Relaxed structures from a DFT study of Cl2 adsorbed on AlN(0001), with NH2 on three in four of the top Al atoms and NH3 on the rest

They can include metastable forms and reference structures, such as a clean host or a free molecule. Learned potentials proposed many of the starting structures, and made any amorphous part.

A slab (Al48Cl2H36N60), relaxed in r2SCAN+rVV10 with the first 57 atoms held:
146
Lattice="10.7517 0 0 -5.3759 9.3113 0 0 0 29" pbc="T T F"
H 1.787 0.009 5
H -0.886 1.552 5
H 1.786 3.095 5
H 7.163 3.113 5
H 4.49 4.656 5
H 1.787 6.216 5
H 7.163 6.199 5
H -0.885 7.759 5
H 1.787 9.303 5
N 7.169 0.002 6.022
N 4.48 1.552 6.023
N 9.854 1.552 6.022
N 1.793 3.106 6.022
N 7.169 3.103 6.022
N -0.896 4.656 6.023
N 4.478 4.656 6.022
N -3.583 6.209 6.023
N 1.793 6.206 6.022
N -0.897 7.76 6.023
N 4.48 7.759 6.023
N -3.583 9.31 6.023
Al 3.621 0.063 6.587
Al 0.896 1.552 6.617
Al 6.199 1.552 6.587
Al 3.62 3.041 6.587
Al -1.755 3.167 6.587
Al 0.823 4.656 6.587
Al 6.272 4.656 6.617
Al -1.755 6.144 6.587
Al 3.62 6.271 6.587
Al 0.896 7.76 6.617
Al 6.199 7.759 6.587
Al 3.621 9.248 6.587
N 3.584 0 8.482
N 8.96 0 8.482
N 0.896 1.552 8.482
N 6.272 1.552 8.482
N -1.792 3.104 8.482
N 3.584 3.104 8.482
N 0.896 4.656 8.482
N 6.272 4.656 8.482
N -1.792 6.207 8.482
N 3.584 6.207 8.482
N -4.48 7.759 8.482
N 0.896 7.759 8.482
Al 1.792 0 9.07
Al 7.168 0 9.07
Al -0.896 1.552 9.07
Al 4.48 1.552 9.07
Al 1.792 3.104 9.07
Al 7.168 3.104 9.07
Al -0.896 4.656 9.07
Al 4.48 4.656 9.07
Al -3.584 6.207 9.07
Al 1.792 6.207 9.07
Al -0.896 7.759 9.07
Al 4.48 7.759 9.07
N 1.79 0.006 10.947
N -0.89 1.552 10.948
N 7.163 3.108 10.949
N 7.165 6.202 10.948
N -0.89 7.758 10.946
N 4.478 1.554 10.957
N 1.789 3.103 10.953
N -0.895 4.656 10.956
N 4.483 4.655 10.954
N 1.792 6.21 10.954
N 4.48 7.757 10.956
N 1.79 9.307 10.95
Al 8.961 0.004 11.556
Al 0.898 1.554 11.582
Al 6.275 1.553 11.557
Al 3.579 3.109 11.57
Al 8.956 3.1 11.558
Al 0.899 4.657 11.57
Al 6.27 4.656 11.586
Al -1.795 6.212 11.559
Al 3.584 6.203 11.572
Al -4.472 7.76 11.558
Al 0.896 7.756 11.578
Al -1.794 9.304 11.557
N 8.963 0.004 13.436
N 6.275 1.546 13.441
N 8.952 3.1 13.433
N -1.796 6.215 13.436
N -4.469 7.764 13.434
N -1.791 9.3 13.433
N 0.899 1.555 13.462
N 3.577 3.104 13.456
N 0.894 4.664 13.458
N 6.269 4.655 13.467
N 3.589 6.206 13.46
N 0.898 7.758 13.458
Al 7.166 0.002 14.04
Al 4.48 1.543 13.977
Al -0.909 4.655 13.982
Al 4.491 7.764 13.984
Al 1.798 0.006 14.067
Al -0.895 1.558 14.072
Al 1.781 3.108 14.093
Al 7.168 3.101 14.085
Al 4.482 4.647 14.098
Al 1.797 6.213 14.086
Al 7.167 6.208 14.069
Al -0.891 7.757 14.074
N 1.883 0.105 15.922
N -0.859 1.503 15.929
N 4.42 1.513 15.902
N 7.202 3.15 15.934
N 1.648 3.176 15.935
N 4.507 4.54 15.941
N -1.005 4.666 15.917
N 7.08 6.242 15.927
N 1.905 6.312 15.931
N -0.838 7.675 15.925
N 4.639 7.796 15.922
N 1.966 9.224 15.924
H 2.025 8.213 16.12
H 8.246 0.29 16.196
H 3.518 1.059 16.166
H -0.05 2.048 16.23
H -1.893 4.202 16.195
H -0.986 5.647 16.239
H 5.51 7.275 16.17
H 4.708 8.78 16.23
H 1.088 0.581 16.333
H 4.464 2.472 16.257
H 6.32 3.539 16.265
H -0.219 4.141 16.306
H 7.063 5.311 16.33
H 5.175 0.997 16.354
H 9.124 1.944 16.42
H 7.276 2.275 16.441
H 1.763 4.078 16.373
H 3.69 4.224 16.442
H 2.652 5.792 16.369
H -2.874 6.68 16.374
H 3.838 7.367 16.379
H 0.019 7.99 16.363
H -1.556 8.183 16.427
H -3.459 8.534 16.418
H 5.03 5.174 16.528
H 1.105 6.321 16.547
H 2.005 2.462 16.553
Cl 6.529 0.342 18.003
Cl 5.746 0.754 19.982

A slab (Al48Cl2H36N60), relaxed in r2SCAN+rVV10 with the first 57 atoms held:
146
Lattice="10.7517 0 0 -5.3759 9.3113 0 0 0 29" pbc="T T F"
H 1.787 0.009 5
H -0.886 1.552 5
H 1.786 3.095 5
H 7.163 3.113 5
H 4.49 4.656 5
H 1.787 6.216 5
H 7.163 6.199 5
H -0.885 7.759 5
H 1.787 9.303 5
N 7.169 0.002 6.022
N 4.48 1.552 6.023
N 9.854 1.552 6.022
N 1.793 3.106 6.022
N 7.169 3.103 6.022
N -0.896 4.656 6.023
N 4.478 4.656 6.022
N -3.583 6.209 6.023
N 1.793 6.206 6.022
N -0.897 7.76 6.023
N 4.48 7.759 6.023
N -3.583 9.31 6.023
Al 3.621 0.063 6.587
Al 0.896 1.552 6.617
Al 6.199 1.552 6.587
Al 3.62 3.041 6.587
Al -1.755 3.167 6.587
Al 0.823 4.656 6.587
Al 6.272 4.656 6.617
Al -1.755 6.144 6.587
Al 3.62 6.271 6.587
Al 0.896 7.76 6.617
Al 6.199 7.759 6.587
Al 3.621 9.248 6.587
N 3.584 0 8.482
N 8.96 0 8.482
N 0.896 1.552 8.482
N 6.272 1.552 8.482
N -1.792 3.104 8.482
N 3.584 3.104 8.482
N 0.896 4.656 8.482
N 6.272 4.656 8.482
N -1.792 6.207 8.482
N 3.584 6.207 8.482
N -4.48 7.759 8.482
N 0.896 7.759 8.482
Al 1.792 0 9.07
Al 7.168 0 9.07
Al -0.896 1.552 9.07
Al 4.48 1.552 9.07
Al 1.792 3.104 9.07
Al 7.168 3.104 9.07
Al -0.896 4.656 9.07
Al 4.48 4.656 9.07
Al -3.584 6.207 9.07
Al 1.792 6.207 9.07
Al -0.896 7.759 9.07
Al 4.48 7.759 9.07
N 1.79 0.006 10.948
N 1.786 3.104 10.949
N 4.483 4.653 10.95
N 7.163 6.203 10.947
N -0.89 7.759 10.947
N -0.893 1.55 10.951
N 4.481 1.554 10.958
N 7.169 3.109 10.951
N -0.895 4.656 10.957
N 1.792 6.213 10.951
N 4.477 7.759 10.957
N 1.788 9.309 10.951
Al 8.954 0.004 11.566
Al 0.894 1.556 11.578
Al 6.28 1.556 11.565
Al 3.575 3.109 11.565
Al 8.96 3.099 11.568
Al 0.901 4.661 11.567
Al 6.271 4.654 11.583
Al -1.797 6.213 11.557
Al 3.583 6.199 11.566
Al -4.476 7.76 11.552
Al 0.897 7.76 11.586
Al -1.791 9.305 11.551
N 6.277 1.564 13.446
N 3.564 3.102 13.447
N -1.803 6.215 13.432
N 3.593 6.193 13.449
N -4.474 7.767 13.431
N -1.791 9.304 13.432
N 3.575 9.31 13.449
N 0.897 1.553 13.457
N -1.783 3.098 13.452
N 0.9 4.671 13.45
N 6.269 4.656 13.461
N 0.896 7.76 13.467
Al 1.805 0.008 14.029
Al 4.476 1.55 13.962
Al -0.899 4.666 13.978
Al 4.481 7.758 13.971
Al 7.157 0.007 14.091
Al 9.857 1.542 14.088
Al 1.77 3.11 14.088
Al 7.178 3.114 14.092
Al 4.484 4.634 14.085
Al 1.804 6.219 14.087
Al 7.161 6.21 14.068
Al -0.898 7.753 14.078
N 7.025 0.048 15.932
N 9.896 1.38 15.929
N 4.513 1.511 15.884
N 1.585 3.129 15.921
N 7.312 3.205 15.93
N 4.519 4.435 15.922
N -0.943 4.757 15.907
N 7.031 6.23 15.926
N 1.923 6.337 15.931
N -0.873 7.655 15.931
N 4.491 7.695 15.906
N -3.68 9.27 15.923
H 0.798 0.423 16.121
H 5.314 0.922 16.165
H 4.654 2.475 16.212
H -1.843 4.37 16.219
H 7.009 5.263 16.244
H -0.873 5.761 16.182
H 5.306 7.128 16.208
H 3.599 7.275 16.205
H -3.816 8.306 16.217
H 3.678 1.132 16.328
H -0.173 4.203 16.288
H -0.066 8.165 16.282
H 4.568 8.639 16.287
H 9.076 1.067 16.425
H 7.997 2.641 16.41
H 1.767 3.981 16.43
H 3.672 4.133 16.383
H 2.522 5.69 16.423
H -2.939 6.627 16.435
H -1.653 8.056 16.44
H 7.217 0.891 16.452
H -0.353 2.064 16.479
H 1.816 2.352 16.527
H 6.486 3.308 16.503
H 5.017 5.065 16.534
H 1.096 6.502 16.489
H 1.933 8.549 16.467
Cl 2.391 0.462 18.058
Cl 3.008 0.954 20.067

A slab (Al48Cl2H36N60), relaxed in r2SCAN+rVV10 with the first 57 atoms held:
146
Lattice="10.7517 0 0 -5.3759 9.3113 0 0 0 29" pbc="T T F"
H 1.787 0.009 5
H -0.886 1.552 5
H 1.786 3.095 5
H 7.163 3.113 5
H 4.49 4.656 5
H 1.787 6.216 5
H 7.163 6.199 5
H -0.885 7.759 5
H 1.787 9.303 5
N 7.169 0.002 6.022
N 4.48 1.552 6.023
N 9.854 1.552 6.022
N 1.793 3.106 6.022
N 7.169 3.103 6.022
N -0.896 4.656 6.023
N 4.478 4.656 6.022
N -3.583 6.209 6.023
N 1.793 6.206 6.022
N -0.897 7.76 6.023
N 4.48 7.759 6.023
N -3.583 9.31 6.023
Al 3.621 0.063 6.587
Al 0.896 1.552 6.617
Al 6.199 1.552 6.587
Al 3.62 3.041 6.587
Al -1.755 3.167 6.587
Al 0.823 4.656 6.587
Al 6.272 4.656 6.617
Al -1.755 6.144 6.587
Al 3.62 6.271 6.587
Al 0.896 7.76 6.617
Al 6.199 7.759 6.587
Al 3.621 9.248 6.587
N 3.584 0 8.482
N 8.96 0 8.482
N 0.896 1.552 8.482
N 6.272 1.552 8.482
N -1.792 3.104 8.482
N 3.584 3.104 8.482
N 0.896 4.656 8.482
N 6.272 4.656 8.482
N -1.792 6.207 8.482
N 3.584 6.207 8.482
N -4.48 7.759 8.482
N 0.896 7.759 8.482
Al 1.792 0 9.07
Al 7.168 0 9.07
Al -0.896 1.552 9.07
Al 4.48 1.552 9.07
Al 1.792 3.104 9.07
Al 7.168 3.104 9.07
Al -0.896 4.656 9.07
Al 4.48 4.656 9.07
Al -3.584 6.207 9.07
Al 1.792 6.207 9.07
Al -0.896 7.759 9.07
Al 4.48 7.759 9.07
N -0.892 1.548 10.95
N 1.787 3.099 10.946
N 4.487 4.654 10.947
N 1.791 6.213 10.948
N 1.787 9.31 10.949
N 1.794 0.005 10.951
N 4.481 1.551 10.957
N 7.168 3.109 10.951
N -0.898 4.654 10.957
N 7.164 6.204 10.951
N -0.893 7.757 10.951
N 4.481 7.761 10.958
Al 8.952 0.004 11.565
Al 0.895 1.55 11.582
Al 6.278 1.556 11.567
Al 3.579 3.108 11.557
Al 8.959 3.094 11.566
Al 0.9 4.655 11.552
Al 6.273 4.655 11.587
Al -1.798 6.211 11.566
Al 3.585 6.201 11.552
Al -4.471 7.763 11.565
Al 0.895 7.763 11.578
Al -1.791 9.306 11.568
N -1.783 3.088 13.449
N 3.573 3.11 13.432
N 0.903 4.661 13.431
N -1.8 6.205 13.449
N 3.585 6.199 13.432
N -4.473 7.77 13.447
N 3.565 9.307 13.446
N 0.894 1.55 13.46
N 6.277 1.565 13.45
N 6.272 4.655 13.467
N 0.898 7.759 13.457
N -1.782 9.304 13.452
Al 4.478 1.561 13.979
Al -0.894 4.652 13.971
Al 1.805 6.213 14.028
Al 4.477 7.756 13.963
Al 1.803 0.009 14.091
Al 7.147 0.004 14.088
Al 9.861 1.529 14.084
Al 1.786 3.104 14.067
Al 7.18 3.113 14.087
Al 4.479 4.648 14.079
Al 7.159 6.213 14.091
Al -0.894 7.748 14.088
N 6.964 0.017 15.922
N 1.94 0.098 15.93
N 9.897 1.328 15.921
N 4.436 1.652 15.908
N 1.656 3.122 15.925
N 7.299 3.228 15.93
N 4.505 4.548 15.931
N -0.886 4.586 15.906
N 1.691 6.157 15.923
N 7.03 6.252 15.933
N -0.854 7.585 15.929
N 4.521 7.72 15.884
H 0.795 6.622 16.122
H 3.536 1.264 16.221
H 1.636 2.155 16.242
H 4.506 2.655 16.182
H -0.073 4.018 16.209
H -1.779 4.164 16.202
H 1.553 5.191 16.208
H 5.323 7.133 16.163
H 4.665 8.687 16.205
H 5.206 1.097 16.288
H 5.312 5.059 16.282
H -0.811 5.529 16.289
H 3.691 7.345 16.34
H 7.149 0.863 16.44
H 9.051 1.026 16.384
H 7.895 2.578 16.421
H 2.436 3.52 16.436
H 3.726 4.947 16.442
H -1.673 7.27 16.427
H -2.745 8.844 16.402
H 1.119 0.197 16.509
H -0.355 1.958 16.533
H 6.471 3.394 16.488
H 7.309 5.439 16.466
H -3.529 7.092 16.456
H -0.35 8.268 16.48
H 1.818 8.545 16.52
Cl 2.414 6.638 18.043
Cl 3.076 7.106 20.047

A slab (Al48Cl2H36N60), relaxed in r2SCAN+rVV10 with the first 57 atoms held:
146
Lattice="10.7517 0 0 -5.3759 9.3113 0 0 0 29" pbc="T T F"
H 1.787 0.009 5
H -0.886 1.552 5
H 1.786 3.095 5
H 7.163 3.113 5
H 4.49 4.656 5
H 1.787 6.216 5
H 7.163 6.199 5
H -0.885 7.759 5
H 1.787 9.303 5
N 7.169 0.002 6.022
N 4.48 1.552 6.023
N 9.854 1.552 6.022
N 1.793 3.106 6.022
N 7.169 3.103 6.022
N -0.896 4.656 6.023
N 4.478 4.656 6.022
N -3.583 6.209 6.023
N 1.793 6.206 6.022
N -0.897 7.76 6.023
N 4.48 7.759 6.023
N -3.583 9.31 6.023
Al 3.621 0.063 6.587
Al 0.896 1.552 6.617
Al 6.199 1.552 6.587
Al 3.62 3.041 6.587
Al -1.755 3.167 6.587
Al 0.823 4.656 6.587
Al 6.272 4.656 6.617
Al -1.755 6.144 6.587
Al 3.62 6.271 6.587
Al 0.896 7.76 6.617
Al 6.199 7.759 6.587
Al 3.621 9.248 6.587
N 3.584 0 8.482
N 8.96 0 8.482
N 0.896 1.552 8.482
N 6.272 1.552 8.482
N -1.792 3.104 8.482
N 3.584 3.104 8.482
N 0.896 4.656 8.482
N 6.272 4.656 8.482
N -1.792 6.207 8.482
N 3.584 6.207 8.482
N -4.48 7.759 8.482
N 0.896 7.759 8.482
Al 1.792 0 9.07
Al 7.168 0 9.07
Al -0.896 1.552 9.07
Al 4.48 1.552 9.07
Al 1.792 3.104 9.07
Al 7.168 3.104 9.07
Al -0.896 4.656 9.07
Al 4.48 4.656 9.07
Al -3.584 6.207 9.07
Al 1.792 6.207 9.07
Al -0.896 7.759 9.07
Al 4.48 7.759 9.07
N 1.791 0.007 10.945
N 7.163 6.203 10.946
N -0.889 7.757 10.945
N -0.892 1.549 10.951
N 4.48 1.554 10.958
N 1.787 3.103 10.951
N 7.169 3.108 10.951
N -0.894 4.654 10.958
N 4.483 4.651 10.951
N 1.794 6.212 10.951
N 4.478 7.758 10.958
N 1.787 9.309 10.951
Al 8.953 0.003 11.566
Al 0.895 1.553 11.582
Al 6.278 1.556 11.566
Al 3.576 3.107 11.567
Al 8.96 3.097 11.566
Al 0.903 4.661 11.567
Al 6.271 4.654 11.582
Al -1.798 6.211 11.553
Al 3.585 6.198 11.566
Al -4.473 7.762 11.553
Al 0.898 7.759 11.582
Al -1.792 9.304 11.553
N 6.275 1.564 13.45
N -1.783 3.095 13.45
N -1.804 6.211 13.428
N -4.469 7.768 13.427
N -1.789 9.298 13.427
N 0.896 1.553 13.461
N 3.564 3.099 13.452
N 0.902 4.674 13.453
N 6.27 4.654 13.461
N 3.597 6.191 13.451
N 0.898 7.758 13.46
N 3.572 9.307 13.45
Al 4.474 1.544 13.969
Al -0.9 4.664 13.97
Al 4.489 7.757 13.966
Al 1.802 0.004 14.062
Al 7.154 0.004 14.086
Al 9.857 1.538 14.088
Al 1.768 3.11 14.086
Al 7.179 3.113 14.089
Al 4.486 4.631 14.085
Al 1.81 6.224 14.086
Al 7.16 6.213 14.064
Al -0.896 7.748 14.063
N 1.878 0.093 15.926
N 7 0.052 15.931
N 9.89 1.388 15.929
N 4.428 1.466 15.901
N 1.582 3.161 15.929
N 7.301 3.215 15.932
N 4.535 4.44 15.928
N -0.94 4.747 15.901
N 7.041 6.23 15.925
N 1.95 6.361 15.929
N -0.852 7.636 15.925
N 4.584 7.748 15.894
H 1.026 0.556 16.239
H 5.222 0.887 16.207
H 3.529 1.021 16.179
H -1.839 4.356 16.211
H 7.061 5.261 16.241
H -0.87 5.75 16.176
H 5.418 7.187 16.172
H -0.027 8.144 16.241
H 4.699 8.722 16.204
H 4.521 2.418 16.267
H -0.166 4.188 16.27
H 3.715 7.361 16.272
H 7.207 0.911 16.418
H 9.074 1.093 16.442
H 7.968 2.634 16.419
H 1.788 4.03 16.401
H 3.677 4.188 16.398
H 2.6 5.75 16.403
H -2.923 6.654 16.401
H -1.619 8.101 16.396
H -3.536 8.501 16.386
H 1.986 8.571 16.447
H -0.335 2.067 16.462
H 1.89 2.39 16.506
H 6.448 3.303 16.47
H 5.048 5.091 16.506
H 1.127 6.481 16.505
Cl -5.228 9.167 19.011
Cl 3.538 9.013 19.074
